Relaxed point defects in Al13Ge2Zr5 (C2/m)

Each is one defect in a periodic cell, named by the atoms that it adds and removes. Nearby atoms may have rearranged, and its site needn't be the most stable one. Unless it was free, the lattice is the bulk crystal's, which may come from another functional.

One Zr vacancy (Al52Ge8Zr19), relaxed in r2SCAN:
79
Lattice="0.0048 0 -12.3683 6.1939 -9.0659 6.1815 -0.0096 -18.1317 24.7366" pbc="T T T"
Al 4.348 -6.8 -5.568
Zr 2.506 -4.533 -5.003
Al 0.614 -2.309 -4.33
Zr 4.875 -9.066 -3.675
Al 3.09 -6.71 -3.091
Al 1.231 -4.487 -2.499
Al 5.582 -11.371 -1.846
Ge 3.718 -9.066 -1.238
Al 1.843 -6.793 -0.624
Zr 0.007 -4.51 0.004
Al 4.348 -11.339 0.622
Al 4.348 -6.792 0.622
Zr 2.507 -9.066 1.183
Ge 2.465 -4.455 1.233
Al 0.621 -6.833 1.855
Al 0.581 -2.235 1.872
Zr 4.88 -13.617 2.492
Al 4.978 -9.066 2.493
Al 3.107 -11.254 3.091
Al 3.107 -6.878 3.091
Al 1.24 -9.066 3.692
Zr 1.312 -4.517 3.673
Al 5.59 -15.913 4.315
Al 5.58 -11.286 4.329
Ge 3.73 -13.657 4.946
Zr 3.729 -9.066 5.014
Al 1.85 -11.333 5.557
Al 1.85 -6.799 5.557
Al -0.002 -13.553 6.18
Al -0.002 -4.579 6.18
Al 4.352 -15.862 6.805
Al 4.343 -11.332 6.801
Zr 2.501 -13.599 7.366
Ge 2.458 -9.066 7.417
Al 0.613 -11.372 8.05
Al 0.613 -6.759 8.05
Zr 4.882 -18.132 8.691
Al 4.958 -13.566 8.682
Al 3.106 -15.789 9.259
Al 3.085 -11.422 9.277
Al 1.226 -13.645 9.87
Zr 1.273 -9.066 9.857
Al 5.583 -20.425 10.483
Al 5.583 -15.839 10.483
Zr 3.681 -13.627 11.194
Ge 3.665 -18.132 11.268
Al 1.846 -15.898 11.73
Al 1.838 -11.338 11.744
Zr 6.182 -18.132 12.357
Zr 0.003 -13.621 12.372
Al 0.177 -18.132 12.483
Al 4.366 -20.369 12.975
Al 4.366 -15.894 12.975
Ge 2.46 -13.677 13.601
Al 0.576 -15.897 14.241
Al 0.616 -11.299 14.223
Al 4.779 -18.132 14.779
Zr 4.876 -22.646 14.86
Al 3.093 -20.304 15.466
Al 3.093 -15.959 15.466
Al 1.298 -18.132 15.888
Zr 1.307 -13.615 16.041
Al 5.575 -24.978 16.697
Al 5.586 -20.351 16.683
Ge 3.726 -22.607 17.315
Zr 3.681 -18.132 17.369
Al 1.829 -20.398 17.933
Al 1.829 -15.865 17.933
Zr 0.001 -18.132 18.516
Al 6.182 -18.132 18.552
Al 4.348 -20.401 19.174
Ge 2.456 -18.132 19.782
Al 0.604 -15.823 20.406
Al 4.953 -22.697 21.05
Al 3.101 -20.474 21.627
Zr 1.317 -18.132 22.248
Al 5.572 -24.892 22.891
Zr 3.676 -22.637 23.562
Al 1.842 -20.366 24.099

One Al vacancy (Al51Ge8Zr20), relaxed in r2SCAN:
79
Lattice="0.0048 0 -12.3683 6.1939 -9.0659 6.1815 -0.0096 -18.1317 24.7366" pbc="T T T"
Al 0.003 -4.515 -6.187
Al 4.358 -6.799 -5.563
Zr 2.506 -4.531 -5.001
Al 0.617 -2.301 -4.323
Zr 4.878 -9.066 -3.692
Al 3.098 -6.719 -3.092
Al 1.233 -4.532 -2.498
Al 5.586 -11.359 -1.866
Ge 3.773 -9.066 -1.251
Al 1.844 -6.8 -0.626
Zr 0 -4.534 -0.001
Al 4.349 -11.332 0.623
Al 4.349 -6.8 0.623
Zr 2.512 -9.066 1.175
Ge 2.462 -4.509 1.233
Al 0.613 -6.84 1.86
Al 0.618 -2.195 1.871
Zr 4.884 -13.6 2.5
Al 4.969 -9.066 2.49
Al 3.098 -11.249 3.089
Al 3.098 -6.883 3.089
Al 1.233 -9.066 3.685
Zr 1.313 -4.528 3.68
Al 5.578 -15.91 4.319
Al 5.582 -11.295 4.323
Ge 3.728 -13.622 4.949
Zr 3.695 -9.066 5.002
Al 1.846 -11.335 5.56
Al 1.846 -6.797 5.56
Zr 0.003 -9.066 6.191
Al 4.35 -15.872 6.809
Al 4.353 -11.333 6.805
Zr 2.502 -13.601 7.367
Ge 2.468 -9.066 7.423
Al 0.609 -11.374 8.045
Al 0.609 -6.758 8.045
Zr 4.875 -18.132 8.682
Al 4.963 -13.585 8.68
Al 3.094 -15.782 9.276
Al 3.093 -11.413 9.277
Al 1.228 -13.6 9.871
Zr 1.306 -9.066 9.869
Al 5.579 -20.437 10.509
Al 5.579 -15.826 10.509
Ge 3.727 -18.132 11.136
Zr 3.685 -13.598 11.184
Al 1.836 -15.871 11.746
Al 1.84 -11.332 11.743
Al 0.008 -18.132 12.406
Zr -0.005 -13.598 12.367
Al 4.347 -20.395 12.994
Al 4.347 -15.869 12.994
Zr 2.506 -18.132 13.53
Ge 2.457 -13.622 13.602
Al 0.613 -15.936 14.24
Al 0.608 -11.292 14.229
Zr 4.879 -22.663 14.868
Al 4.921 -18.132 14.872
Al 3.079 -20.284 15.463
Al 3.079 -15.979 15.463
Zr 1.308 -13.604 16.048
Al 5.577 -24.969 16.691
Al 5.573 -20.353 16.687
Ge 3.723 -22.641 17.317
Zr 3.688 -18.132 17.368
Al 1.834 -20.386 17.923
Al 1.834 -15.878 17.923
Zr -0.004 -18.132 18.548
Al 6.188 -18.132 18.549
Al -0.007 -13.617 18.549
Al 4.345 -20.391 19.177
Ge 2.444 -18.132 19.747
Al 0.608 -15.831 20.413
Al 4.959 -22.679 21.049
Al 3.089 -20.481 21.644
Zr 1.301 -18.132 22.233
Al 5.576 -24.904 22.87
Zr 3.68 -22.666 23.552
Al 1.832 -20.393 24.114

One Ge vacancy (Al52Ge7Zr20), relaxed in r2SCAN:
79
Lattice="0.0048 0 -12.3683 6.1939 -9.0659 6.1815 -0.0096 -18.1317 24.7366" pbc="T T T"
Al 4.352 -6.804 -5.568
Zr 2.51 -4.542 -5.004
Al 0.617 -2.309 -4.319
Zr 4.894 -9.066 -3.726
Al 3.099 -6.773 -3.089
Al 1.236 -4.58 -2.5
Al 5.57 -11.305 -1.854
Al 1.858 -6.864 -0.629
Al 6.193 -13.554 -0.004
Al 0.04 -9.066 -0.016
Zr 0.002 -4.539 -0.001
Al 4.352 -11.265 0.612
Al 4.352 -6.866 0.612
Zr 2.487 -9.066 1.233
Ge 2.464 -4.586 1.23
Al 0.61 -6.845 1.861
Al 0.613 -2.226 1.86
Zr 4.88 -13.591 2.498
Al 4.957 -9.066 2.46
Al 3.098 -11.242 3.092
Al 3.098 -6.89 3.092
Al 1.224 -9.066 3.701
Zr 1.311 -4.528 3.684
Al 5.581 -15.91 4.323
Al 5.583 -11.297 4.32
Ge 3.732 -13.602 4.949
Zr 3.688 -9.066 4.999
Al 1.838 -11.333 5.559
Al 1.838 -6.799 5.559
Al 6.193 -9.066 6.17
Al 4.351 -15.861 6.808
Al 4.347 -11.327 6.8
Zr 2.505 -13.589 7.364
Ge 2.466 -9.066 7.445
Al 0.601 -11.372 8.037
Al 0.601 -6.76 8.037
Zr 4.887 -18.132 8.682
Al 4.96 -13.546 8.685
Al 3.096 -15.769 9.277
Al 3.094 -11.358 9.28
Zr 1.262 -9.066 9.839
Al 1.231 -13.552 9.869
Al 5.576 -20.448 10.508
Al 5.576 -15.816 10.508
Ge 3.726 -18.132 11.136
Zr 3.684 -13.578 11.188
Al 1.84 -15.857 11.742
Al 1.854 -11.268 11.739
Zr 6.185 -18.132 12.374
Zr -0.003 -13.592 12.367
Al 4.341 -20.406 12.987
Al 4.341 -15.857 12.987
Zr 2.485 -18.132 13.549
Ge 2.459 -13.546 13.598
Al 0.608 -15.905 14.228
Al 0.605 -11.287 14.229
Zr 4.875 -22.672 14.866
Al 4.94 -18.132 14.857
Al 3.089 -20.319 15.456
Al 3.089 -15.944 15.456
Al 1.184 -18.132 16.071
Zr 1.306 -13.603 16.052
Al 5.578 -24.966 16.688
Al 5.577 -20.353 16.691
Ge 3.727 -22.661 17.318
Zr 3.686 -18.132 17.365
Al 1.839 -20.397 17.925
Al 1.839 -15.866 17.925
Zr 0.064 -18.132 18.589
Al 4.346 -20.403 19.176
Ge 2.475 -18.132 19.79
Al 0.608 -15.823 20.418
Al 4.955 -22.718 21.053
Al 3.091 -20.494 21.645
Zr 1.308 -18.132 22.23
Al 5.561 -24.958 22.882
Zr 3.679 -22.685 23.557
Al 1.836 -20.407 24.11
Al 6.184 -22.71 24.732
